Relaxed crystal structures

Ba2PtSi (Cmcm), relaxed in r2SCAN:
{"group": "Cmcm", "cell": {"a": 9.952, "b": 7.603, "c": 5.92}, "sites": [["Ba", "8g", 0.1713, 0.6604, 0.25], ["Pt", "4a", 0, 0, 0], ["Si", "4c", 0, 0.2593, 0.25]]}
